Relaxed structures from a DFT study of the reaction GeH4(g) + H* → GeH3* + H2(g) (exchange with a surface group; the molecule's Ge atom gives one of its own H atoms to the leaving group, and takes the surface's) at a surface Si atom on H-covered Si(001)-2×1

They can include metastable forms and reference structures, such as a clean host or a free molecule. Learned potentials proposed many of the starting structures, and made any amorphous part.

A slab (GeH52Si112), relaxed in r2SCAN+rVV10 with the first 64 atoms held:
165
Lattice="15.3748 0 0 0 15.3748 0 0 0 27.5" pbc="T T F"
H 1.922 0.789 6
H 5.766 0.789 6
H 9.609 0.789 6
H 13.453 0.789 6
H 1.922 3.055 6
H 5.766 3.055 6
H 9.609 3.055 6
H 13.453 3.055 6
H 1.922 4.633 6
H 5.766 4.633 6
H 9.609 4.633 6
H 13.453 4.633 6
H 1.922 6.899 6
H 5.766 6.899 6
H 9.609 6.899 6
H 13.453 6.899 6
H 1.922 8.476 6
H 5.766 8.476 6
H 9.609 8.476 6
H 13.453 8.476 6
H 1.922 10.742 6
H 5.766 10.742 6
H 9.609 10.742 6
H 13.453 10.742 6
H 1.922 12.32 6
H 5.766 12.32 6
H 9.609 12.32 6
H 13.453 12.32 6
H 1.922 14.586 6
H 5.766 14.586 6
H 9.609 14.586 6
H 13.453 14.586 6
Si 1.922 1.922 6.968
Si 5.766 1.922 6.968
Si 9.609 1.922 6.968
Si 13.453 1.922 6.968
Si 1.922 5.766 6.968
Si 5.766 5.766 6.968
Si 9.609 5.766 6.968
Si 13.453 5.766 6.968
Si 1.922 9.609 6.968
Si 5.766 9.609 6.968
Si 9.609 9.609 6.968
Si 13.453 9.609 6.968
Si 1.922 13.453 6.968
Si 5.766 13.453 6.968
Si 9.609 13.453 6.968
Si 13.453 13.453 6.968
Si 0 1.922 8.327
Si 3.844 1.922 8.327
Si 7.687 1.922 8.327
Si 11.531 1.922 8.327
Si 0 5.766 8.327
Si 3.844 5.766 8.327
Si 7.687 5.766 8.327
Si 11.531 5.766 8.327
Si 0 9.609 8.327
Si 3.844 9.609 8.327
Si 7.687 9.609 8.327
Si 11.531 9.609 8.327
Si 0 13.453 8.327
Si 3.844 13.453 8.327
Si 7.687 13.453 8.327
Si 11.531 13.453 8.327
Si 3.877 0 9.684
Si 7.654 0 9.684
Si 11.564 0.001 9.683
Si 15.343 0.001 9.683
Si 3.877 3.844 9.684
Si 7.654 3.843 9.684
Si 11.564 3.843 9.683
Si 15.342 3.844 9.683
Si 3.877 7.688 9.685
Si 7.654 7.688 9.685
Si 11.563 7.688 9.684
Si 15.343 7.688 9.684
Si 3.877 11.531 9.685
Si 7.654 11.531 9.685
Si 11.563 11.531 9.684
Si 15.343 11.531 9.684
Si 1.922 0 10.957
Si 9.61 0.001 10.957
Si 1.922 3.843 10.957
Si 9.61 3.843 10.956
Si 1.923 7.688 10.959
Si 9.608 7.689 10.959
Si 1.923 11.53 10.96
Si 9.609 11.529 10.96
Si 5.765 -0.001 11.127
Si 13.453 0.002 11.122
Si 5.766 3.844 11.126
Si 13.453 3.843 11.124
Si 5.766 7.69 11.13
Si 13.453 7.686 11.123
Si 5.766 11.529 11.129
Si 13.453 11.531 11.123
Si 1.922 1.922 12.274
Si 9.609 1.922 12.274
Si 1.921 5.765 12.273
Si 9.61 5.765 12.271
Si 1.924 9.609 12.278
Si 9.606 9.609 12.279
Si 1.922 13.453 12.273
Si 9.611 13.454 12.271
Si 5.765 1.921 12.528
Si 13.453 1.922 12.526
Si 5.765 5.766 12.528
Si 13.453 5.764 12.524
Si 5.765 9.61 12.539
Si 13.453 9.608 12.522
Si 5.765 13.451 12.529
Si 13.453 13.456 12.521
Si 0.109 1.922 13.766
Si 3.734 1.921 13.768
Si 7.797 1.922 13.768
Si 11.422 1.922 13.766
Si 0.108 5.764 13.765
Si 3.733 5.764 13.767
Si 7.798 5.764 13.764
Si 11.424 5.764 13.764
Si 0.105 9.607 13.763
Si 3.733 9.609 13.78
Si 7.797 9.609 13.783
Si 11.425 9.608 13.764
Si 0.106 13.455 13.762
Si 3.732 13.452 13.769
Si 7.799 13.454 13.766
Si 11.426 13.456 13.762
Si 0.716 0 14.985
Si 3.124 0 14.987
Si 8.407 0 14.987
Si 10.815 0 14.986
Si 0.716 3.843 14.987
Si 3.124 3.843 14.987
Si 8.407 3.844 14.986
Si 10.815 3.844 14.985
Si 0.712 7.686 14.985
Si 3.119 7.683 14.989
Si 8.413 7.68 14.988
Si 10.819 7.685 14.984
Si 0.704 11.532 14.98
Si 3.109 11.535 14.987
Si 8.421 11.538 14.985
Si 10.826 11.533 14.98
H 3.659 -0.001 16.381
H 11.352 -0.002 16.379
H 0.18 3.843 16.38
H 3.659 3.844 16.381
H 7.871 3.846 16.38
H 11.351 3.845 16.379
H 0.174 7.685 16.378
H 3.644 7.67 16.386
H 7.887 7.656 16.384
H 11.355 7.685 16.378
H 5.776 9.684 16.379
H 0.169 11.532 16.374
H 11.361 11.534 16.374
H 3.618 11.55 16.39
H 7.912 11.564 16.388
H 0.178 15.373 16.378
H 7.872 15.372 16.381
Ge 5.86 9.932 17.881
H 5.703 11.419 18.157
H 7.213 9.46 18.389
H 4.748 9.161 18.577

A slab (GeH52Si112), relaxed in r2SCAN+rVV10 with the first 64 atoms held:
165
Lattice="15.3748 0 0 0 15.3748 0 0 0 27.5" pbc="T T F"
H 1.922 0.789 6
H 5.766 0.789 6
H 9.609 0.789 6
H 13.453 0.789 6
H 1.922 3.055 6
H 5.766 3.055 6
H 9.609 3.055 6
H 13.453 3.055 6
H 1.922 4.633 6
H 5.766 4.633 6
H 9.609 4.633 6
H 13.453 4.633 6
H 1.922 6.899 6
H 5.766 6.899 6
H 9.609 6.899 6
H 13.453 6.899 6
H 1.922 8.476 6
H 5.766 8.476 6
H 9.609 8.476 6
H 13.453 8.476 6
H 1.922 10.742 6
H 5.766 10.742 6
H 9.609 10.742 6
H 13.453 10.742 6
H 1.922 12.32 6
H 5.766 12.32 6
H 9.609 12.32 6
H 13.453 12.32 6
H 1.922 14.586 6
H 5.766 14.586 6
H 9.609 14.586 6
H 13.453 14.586 6
Si 1.922 1.922 6.968
Si 5.766 1.922 6.968
Si 9.609 1.922 6.968
Si 13.453 1.922 6.968
Si 1.922 5.766 6.968
Si 5.766 5.766 6.968
Si 9.609 5.766 6.968
Si 13.453 5.766 6.968
Si 1.922 9.609 6.968
Si 5.766 9.609 6.968
Si 9.609 9.609 6.968
Si 13.453 9.609 6.968
Si 1.922 13.453 6.968
Si 5.766 13.453 6.968
Si 9.609 13.453 6.968
Si 13.453 13.453 6.968
Si 0 1.922 8.327
Si 3.844 1.922 8.327
Si 7.687 1.922 8.327
Si 11.531 1.922 8.327
Si 0 5.766 8.327
Si 3.844 5.766 8.327
Si 7.687 5.766 8.327
Si 11.531 5.766 8.327
Si 0 9.609 8.327
Si 3.844 9.609 8.327
Si 7.687 9.609 8.327
Si 11.531 9.609 8.327
Si 0 13.453 8.327
Si 3.844 13.453 8.327
Si 7.687 13.453 8.327
Si 11.531 13.453 8.327
Si 3.878 0 9.685
Si 7.654 0.001 9.685
Si 11.563 0 9.684
Si 15.343 0 9.684
Si 3.877 3.843 9.685
Si 7.654 3.843 9.685
Si 11.563 3.843 9.684
Si 15.343 3.843 9.684
Si 3.877 7.687 9.684
Si 7.654 7.687 9.684
Si 11.563 7.688 9.683
Si 15.342 7.688 9.683
Si 3.877 11.531 9.684
Si 7.654 11.531 9.684
Si 11.564 11.531 9.683
Si 15.342 11.531 9.683
Si 1.923 0.001 10.959
Si 9.608 0.001 10.959
Si 1.923 3.842 10.959
Si 9.608 3.842 10.96
Si 1.922 7.688 10.957
Si 9.609 7.688 10.957
Si 1.922 11.531 10.957
Si 9.609 11.531 10.957
Si 5.766 0.003 11.13
Si 5.766 3.842 11.13
Si 13.453 3.844 11.123
Si 5.766 7.686 11.127
Si 13.453 7.69 11.122
Si 5.766 11.531 11.126
Si 13.453 11.53 11.124
Si 13.453 15.373 11.122
Si 1.924 1.921 12.278
Si 9.606 1.922 12.278
Si 1.921 5.767 12.272
Si 9.61 5.767 12.272
Si 1.922 9.609 12.274
Si 9.609 9.609 12.274
Si 1.921 13.452 12.272
Si 9.61 13.452 12.272
Si 5.766 1.923 12.538
Si 13.453 1.92 12.522
Si 5.766 5.764 12.53
Si 13.453 5.769 12.521
Si 5.766 9.609 12.528
Si 13.453 9.609 12.526
Si 5.766 13.453 12.528
Si 13.453 13.452 12.524
Si 0.105 1.92 13.763
Si 3.733 1.922 13.781
Si 7.798 1.922 13.781
Si 11.426 1.92 13.763
Si 0.105 5.769 13.762
Si 3.732 5.767 13.768
Si 7.799 5.767 13.768
Si 11.426 5.769 13.762
Si 0.109 9.609 13.766
Si 3.734 9.609 13.768
Si 7.797 9.609 13.768
Si 11.422 9.609 13.766
Si 0.108 13.451 13.765
Si 3.733 13.452 13.766
Si 7.798 13.452 13.766
Si 11.423 13.452 13.765
Si 0.712 -0.001 14.985
Si 10.82 -0.001 14.985
Si 0.703 3.845 14.98
Si 3.107 3.849 14.985
Si 8.424 3.849 14.985
Si 10.828 3.846 14.98
Si 0.715 7.687 14.986
Si 3.124 7.688 14.988
Si 8.407 7.688 14.988
Si 10.816 7.688 14.986
Si 0.716 11.531 14.986
Si 3.125 11.531 14.987
Si 8.406 11.531 14.987
Si 10.815 11.531 14.986
Si 3.119 15.37 14.989
Si 8.412 15.369 14.989
H 5.769 2.009 16.362
H 0.169 3.846 16.374
H 11.362 3.847 16.374
H 3.613 3.868 16.389
H 7.918 3.869 16.389
H 0.178 7.686 16.379
H 3.658 7.686 16.382
H 7.873 7.686 16.382
H 11.353 7.686 16.379
H 0.18 11.531 16.38
H 3.66 11.532 16.381
H 7.871 11.532 16.381
H 11.351 11.531 16.38
H 0.175 15.373 16.378
H 3.645 15.354 16.385
H 7.886 15.352 16.385
H 11.357 15.373 16.378
Ge 5.768 2.289 17.861
H 5.754 3.792 18.091
H 4.529 1.664 18.484
H 7.02 1.688 18.481

A slab (GeH52Si112), relaxed in r2SCAN+rVV10 with the first 64 atoms held:
165
Lattice="15.3748 0 0 0 15.3748 0 0 0 27.5" pbc="T T F"
H 1.922 0.789 6
H 5.766 0.789 6
H 9.609 0.789 6
H 13.453 0.789 6
H 1.922 3.055 6
H 5.766 3.055 6
H 9.609 3.055 6
H 13.453 3.055 6
H 1.922 4.633 6
H 5.766 4.633 6
H 9.609 4.633 6
H 13.453 4.633 6
H 1.922 6.899 6
H 5.766 6.899 6
H 9.609 6.899 6
H 13.453 6.899 6
H 1.922 8.476 6
H 5.766 8.476 6
H 9.609 8.476 6
H 13.453 8.476 6
H 1.922 10.742 6
H 5.766 10.742 6
H 9.609 10.742 6
H 13.453 10.742 6
H 1.922 12.32 6
H 5.766 12.32 6
H 9.609 12.32 6
H 13.453 12.32 6
H 1.922 14.586 6
H 5.766 14.586 6
H 9.609 14.586 6
H 13.453 14.586 6
Si 1.922 1.922 6.968
Si 5.766 1.922 6.968
Si 9.609 1.922 6.968
Si 13.453 1.922 6.968
Si 1.922 5.766 6.968
Si 5.766 5.766 6.968
Si 9.609 5.766 6.968
Si 13.453 5.766 6.968
Si 1.922 9.609 6.968
Si 5.766 9.609 6.968
Si 9.609 9.609 6.968
Si 13.453 9.609 6.968
Si 1.922 13.453 6.968
Si 5.766 13.453 6.968
Si 9.609 13.453 6.968
Si 13.453 13.453 6.968
Si 0 1.922 8.327
Si 3.844 1.922 8.327
Si 7.687 1.922 8.327
Si 11.531 1.922 8.327
Si 0 5.766 8.327
Si 3.844 5.766 8.327
Si 7.687 5.766 8.327
Si 11.531 5.766 8.327
Si 0 9.609 8.327
Si 3.844 9.609 8.327
Si 7.687 9.609 8.327
Si 11.531 9.609 8.327
Si 0 13.453 8.327
Si 3.844 13.453 8.327
Si 7.687 13.453 8.327
Si 11.531 13.453 8.327
Si 3.876 0 9.684
Si 7.654 0 9.683
Si 11.565 0 9.683
Si 15.342 0 9.684
Si 3.877 3.844 9.684
Si 7.655 3.844 9.685
Si 11.564 3.844 9.685
Si 15.342 3.844 9.684
Si 3.877 7.687 9.685
Si 7.655 7.687 9.685
Si 11.564 7.687 9.685
Si 15.342 7.687 9.684
Si 3.876 11.531 9.684
Si 7.654 11.532 9.683
Si 11.565 11.532 9.683
Si 15.342 11.531 9.684
Si 1.922 0 10.958
Si 9.609 -0.001 10.956
Si 1.922 3.844 10.958
Si 9.609 3.845 10.96
Si 1.922 7.687 10.958
Si 9.61 7.685 10.96
Si 1.922 11.531 10.958
Si 9.609 11.532 10.955
Si 5.765 -0.001 11.125
Si 13.454 0 11.125
Si 5.767 3.844 11.127
Si 13.453 3.845 11.127
Si 5.766 7.686 11.127
Si 13.453 7.687 11.127
Si 5.765 11.531 11.125
Si 13.454 11.531 11.125
Si 1.922 1.922 12.274
Si 9.609 1.921 12.27
Si 1.922 5.765 12.274
Si 9.61 5.765 12.281
Si 1.922 9.609 12.274
Si 9.609 9.611 12.269
Si 1.922 13.453 12.274
Si 9.61 13.453 12.273
Si 5.765 1.921 12.526
Si 13.454 1.921 12.526
Si 5.768 5.765 12.531
Si 13.452 5.766 12.531
Si 5.765 9.61 12.526
Si 13.454 9.61 12.525
Si 5.765 13.452 12.527
Si 13.453 13.453 12.526
Si 0.109 1.922 13.767
Si 3.735 1.922 13.767
Si 7.798 1.921 13.764
Si 11.421 1.92 13.762
Si 0.11 5.765 13.768
Si 3.735 5.765 13.768
Si 7.797 5.765 13.777
Si 11.423 5.765 13.778
Si 0.109 9.609 13.767
Si 3.735 9.609 13.768
Si 7.797 9.611 13.762
Si 11.421 9.611 13.76
Si 0.11 13.452 13.767
Si 3.734 13.452 13.767
Si 7.797 13.452 13.767
Si 11.422 13.453 13.767
Si 0.718 0 14.986
Si 3.126 0 14.986
Si 8.405 0 14.985
Si 10.814 0.001 14.985
Si 0.717 3.843 14.988
Si 3.126 3.843 14.988
Si 8.405 3.837 14.992
Si 10.816 3.836 14.99
Si 0.718 7.687 14.987
Si 3.126 7.687 14.987
Si 8.405 7.694 14.988
Si 10.814 7.695 14.987
Si 0.718 11.531 14.986
Si 3.126 11.531 14.987
Si 8.406 11.53 14.985
Si 10.814 11.53 14.984
H 0.182 -0.001 16.38
H 3.661 0 16.38
H 7.87 0.001 16.379
H 11.35 0.003 16.378
H 0.182 3.843 16.382
H 3.661 3.843 16.382
H 7.86 3.82 16.381
H 11.364 3.816 16.379
H 0.182 7.687 16.381
H 3.662 7.688 16.381
H 7.861 7.712 16.378
H 11.36 7.718 16.376
H 0.182 11.53 16.38
H 3.661 11.531 16.381
H 7.87 11.527 16.379
H 11.351 11.526 16.377
H 9.639 5.639 17.419
Ge 9.695 6.098 18.869
H 10.998 6.844 19.108
H 8.517 7.018 19.148
H 9.625 4.884 19.783

A slab (GeH50Si112), relaxed in r2SCAN+rVV10 with the first 64 atoms held:
163
Lattice="15.3748 0 0 0 15.3748 0 0 0 27.5" pbc="T T F"
H 1.922 0.789 6
H 5.766 0.789 6
H 9.609 0.789 6
H 13.453 0.789 6
H 1.922 3.055 6
H 5.766 3.055 6
H 9.609 3.055 6
H 13.453 3.055 6
H 1.922 4.633 6
H 5.766 4.633 6
H 9.609 4.633 6
H 13.453 4.633 6
H 1.922 6.899 6
H 5.766 6.899 6
H 9.609 6.899 6
H 13.453 6.899 6
H 1.922 8.476 6
H 5.766 8.476 6
H 9.609 8.476 6
H 13.453 8.476 6
H 1.922 10.742 6
H 5.766 10.742 6
H 9.609 10.742 6
H 13.453 10.742 6
H 1.922 12.32 6
H 5.766 12.32 6
H 9.609 12.32 6
H 13.453 12.32 6
H 1.922 14.586 6
H 5.766 14.586 6
H 9.609 14.586 6
H 13.453 14.586 6
Si 1.922 1.922 6.968
Si 5.766 1.922 6.968
Si 9.609 1.922 6.968
Si 13.453 1.922 6.968
Si 1.922 5.766 6.968
Si 5.766 5.766 6.968
Si 9.609 5.766 6.968
Si 13.453 5.766 6.968
Si 1.922 9.609 6.968
Si 5.766 9.609 6.968
Si 9.609 9.609 6.968
Si 13.453 9.609 6.968
Si 1.922 13.453 6.968
Si 5.766 13.453 6.968
Si 9.609 13.453 6.968
Si 13.453 13.453 6.968
Si 0 1.922 8.327
Si 3.844 1.922 8.327
Si 7.687 1.922 8.327
Si 11.531 1.922 8.327
Si 0 5.766 8.327
Si 3.844 5.766 8.327
Si 7.687 5.766 8.327
Si 11.531 5.766 8.327
Si 0 9.609 8.327
Si 3.844 9.609 8.327
Si 7.687 9.609 8.327
Si 11.531 9.609 8.327
Si 0 13.453 8.327
Si 3.844 13.453 8.327
Si 7.687 13.453 8.327
Si 11.531 13.453 8.327
Si 3.877 0 9.684
Si 7.654 0 9.685
Si 11.564 0.001 9.684
Si 15.342 0 9.684
Si 3.878 3.844 9.683
Si 7.654 3.843 9.684
Si 11.564 3.844 9.683
Si 15.343 3.844 9.684
Si 3.876 7.687 9.685
Si 7.653 7.687 9.685
Si 11.563 7.687 9.684
Si 15.342 7.688 9.685
Si 3.878 11.531 9.684
Si 7.655 11.531 9.685
Si 11.565 11.532 9.683
Si 15.343 11.532 9.684
Si 1.922 0 10.958
Si 9.61 0.001 10.958
Si 1.923 3.845 10.959
Si 9.61 3.842 10.956
Si 1.922 7.687 10.957
Si 9.608 7.687 10.958
Si 1.922 11.532 10.958
Si 9.611 11.532 10.956
Si 5.765 0 11.126
Si 13.453 0.001 11.126
Si 5.767 3.844 11.126
Si 13.453 3.843 11.125
Si 5.764 7.686 11.127
Si 13.452 7.688 11.126
Si 5.766 11.53 11.127
Si 13.453 11.534 11.124
Si 1.922 1.922 12.273
Si 9.609 1.922 12.274
Si 1.921 5.766 12.275
Si 9.609 5.764 12.271
Si 1.921 9.609 12.274
Si 9.609 9.611 12.27
Si 1.922 13.452 12.274
Si 9.61 13.453 12.273
Si 5.765 1.922 12.527
Si 13.453 1.922 12.527
Si 5.765 5.765 12.53
Si 13.451 5.764 12.525
Si 5.764 9.608 12.53
Si 13.452 9.612 12.524
Si 5.765 13.452 12.527
Si 13.452 13.453 12.526
Si 0.109 1.921 13.766
Si 3.733 1.922 13.767
Si 7.796 1.921 13.767
Si 11.421 1.922 13.768
Si 0.107 5.765 13.765
Si 3.733 5.767 13.77
Si 7.798 5.766 13.765
Si 11.422 5.763 13.765
Si 0.106 9.612 13.763
Si 3.733 9.608 13.77
Si 7.798 9.608 13.764
Si 11.42 9.613 13.764
Si 0.11 13.453 13.767
Si 3.734 13.452 13.767
Si 7.796 13.452 13.766
Si 11.422 13.452 13.766
Si 0.718 0 14.987
Si 3.126 0 14.986
Si 8.404 -0.002 14.986
Si 10.814 -0.001 14.986
Si 0.717 3.844 14.987
Si 3.125 3.844 14.988
Si 8.404 3.843 14.987
Si 10.812 3.843 14.987
Si 0.71 7.688 14.982
Si 3.117 7.688 14.989
Si 8.405 7.688 14.99
Si 10.812 7.688 14.977
Si 0.717 11.531 14.986
Si 3.125 11.531 14.988
Si 8.403 11.531 14.986
Si 10.812 11.53 14.988
H 0.183 0.001 16.381
H 3.661 0 16.38
H 11.349 0.002 16.379
H 0.181 3.845 16.38
H 3.662 3.845 16.382
H 7.868 3.838 16.38
H 11.347 3.845 16.381
H 0.176 7.688 16.377
H 3.637 7.686 16.387
H 11.341 7.686 16.374
H 0.181 11.531 16.38
H 3.661 11.532 16.381
H 7.863 11.536 16.378
H 11.347 11.528 16.381
H 7.869 15.372 16.38
Ge 7.607 7.703 17.224
H 6.08 7.729 17.259
H 8.089 6.463 17.972
H 8.128 8.938 17.955
